Relaxed structures from a DFT study of these cases:
- As in place of one Nb atom in the top plane of the Nb(110) surface
- As in place of one Nb atom 2.2 Å below the Nb(110) surface
- As in place of one Nb atom 4.6 Å below the Nb(110) surface

They can include metastable forms, forms that only their symmetry keeps from distorting, and reference structures, such as a clean host or a free molecule. Many lattices were held, and may come from another functional. Learned potentials proposed many of the starting structures, and made any amorphous part.

A slab (1 As and 47 Nb atoms), relaxed in rev-vdW-DF2 with the first 16 atoms held:
48
Lattice="8.0564 0 0 -2.6855 7.5957 0 0 0 25.1" pbc="T T F"
Nb 4.028 0 5.5
Nb 6.714 0.949 5.5
Nb 1.343 1.899 5.5
Nb 4.028 2.848 5.5
Nb -1.343 3.798 5.5
Nb 1.343 4.747 5.5
Nb 4.028 5.697 5.5
Nb -1.343 6.646 5.5
Nb 0 0 7.826
Nb 2.686 0.949 7.826
Nb 5.371 1.899 7.826
Nb 0 2.848 7.826
Nb 2.686 3.798 7.826
Nb 5.371 4.747 7.826
Nb 0 5.697 7.826
Nb 2.686 6.646 7.826
Nb 4.029 -0.001 10.148
Nb 6.716 0.948 10.15
Nb -1.343 3.797 10.148
Nb -1.344 6.647 10.15
Nb 1.342 1.897 10.161
Nb 4.031 2.846 10.156
Nb 1.341 4.748 10.156
Nb 4.03 5.698 10.161
Nb 5.352 1.911 12.447
Nb 0.022 5.679 12.448
Nb 2.675 0.94 12.49
Nb 0 2.833 12.49
Nb 2.687 3.795 12.477
Nb 5.374 4.758 12.49
Nb 2.699 6.649 12.49
Nb -2.684 7.593 12.495
Nb 6.707 0.952 14.788
Nb 1.346 1.894 14.831
Nb 4.036 2.841 14.83
Nb -1.339 3.793 14.796
Nb 1.342 4.745 14.831
Nb 4.033 5.693 14.832
Nb -1.327 6.634 14.787
Nb 1.347 7.591 14.796
Nb 2.768 0.987 17.015
Nb 0.023 2.93 17.016
Nb 5.361 4.654 17.015
Nb 2.614 6.596 17.016
As -2.681 7.59 17.02
Nb 5.44 1.847 17.075
Nb 2.691 3.792 17.093
Nb -0.058 5.735 17.076

A slab (1 As and 47 Nb atoms), relaxed in rev-vdW-DF2 with the first 16 atoms held:
48
Lattice="8.0564 0 0 -2.6855 7.5957 0 0 0 25.1" pbc="T T F"
Nb 4.028 0 5.5
Nb 6.714 0.949 5.5
Nb 1.343 1.899 5.5
Nb 4.028 2.848 5.5
Nb -1.343 3.798 5.5
Nb 1.343 4.747 5.5
Nb 4.028 5.697 5.5
Nb -1.343 6.646 5.5
Nb 0 0 7.826
Nb 2.686 0.949 7.826
Nb 5.371 1.899 7.826
Nb 0 2.848 7.826
Nb 2.686 3.798 7.826
Nb 5.371 4.747 7.826
Nb 0 5.697 7.826
Nb 2.686 6.646 7.826
Nb 4.009 0.014 10.129
Nb -1.322 3.784 10.129
Nb 6.715 0.946 10.165
Nb 1.344 1.899 10.152
Nb 4.028 2.852 10.165
Nb 1.347 4.748 10.165
Nb 4.029 5.697 10.15
Nb -1.345 6.646 10.165
Nb 5.394 4.732 12.432
Nb 2.666 6.661 12.432
Nb 2.678 0.956 12.495
Nb 5.373 1.899 12.462
Nb 0.012 2.841 12.495
Nb 2.71 3.829 12.511
Nb 0.002 5.697 12.462
Nb 5.351 7.564 12.512
As 4.031 5.698 14.637
Nb 6.713 0.951 14.824
Nb 1.346 1.899 14.807
Nb 4.034 2.848 14.825
Nb 6.673 3.829 14.781
Nb 1.344 4.75 14.824
Nb -1.338 6.643 14.824
Nb 1.39 7.565 14.781
Nb 2.701 0.941 16.997
Nb -0.009 2.858 16.997
Nb 5.364 4.755 16.966
Nb 2.699 6.639 16.967
Nb 0.011 0.011 17.061
Nb 5.374 1.899 17.08
Nb 2.678 3.783 17.063
Nb 0.003 5.697 17.08

A slab (1 As and 47 Nb atoms), relaxed in rev-vdW-DF2 with the first 16 atoms held:
48
Lattice="8.0564 0 0 -2.6855 7.5957 0 0 0 25.1" pbc="T T F"
Nb 4.028 0 5.5
Nb 6.714 0.949 5.5
Nb 1.343 1.899 5.5
Nb 4.028 2.848 5.5
Nb -1.343 3.798 5.5
Nb 1.343 4.747 5.5
Nb 4.028 5.697 5.5
Nb -1.343 6.646 5.5
Nb 0 0 7.826
Nb 2.686 0.949 7.826
Nb 5.371 1.899 7.826
Nb 0 2.848 7.826
Nb 2.686 3.798 7.826
Nb 5.371 4.747 7.826
Nb 0 5.697 7.826
Nb 2.686 6.646 7.826
Nb 4.03 0.003 10.148
Nb 6.707 0.953 10.132
Nb 1.343 1.898 10.142
Nb 4.034 2.843 10.132
Nb 6.711 3.794 10.148
Nb 4.028 5.696 10.142
Nb 1.351 4.741 10.172
Nb -1.351 6.651 10.172
Nb 0.003 2.836 12.45
Nb 2.696 6.645 12.45
Nb 8.015 0.027 12.455
Nb 2.683 0.958 12.45
As 5.371 1.897 12.467
Nb 2.727 3.767 12.455
Nb 5.36 4.745 12.45
Nb 0 5.695 12.455
Nb 4.039 0.01 14.756
Nb 6.717 0.945 14.79
Nb 1.344 1.896 14.774
Nb 4.027 2.847 14.79
Nb 6.705 3.781 14.756
Nb 1.346 4.743 14.757
Nb 4.029 5.694 14.774
Nb -1.344 6.644 14.757
Nb 2.7 0.952 16.989
Nb 5.373 1.895 17.017
Nb -0.012 2.836 16.989
Nb 2.657 3.815 17.033
Nb 5.369 4.727 16.989
Nb 0.002 5.692 17.014
Nb 2.69 6.656 16.989
Nb -2.653 7.57 17.033
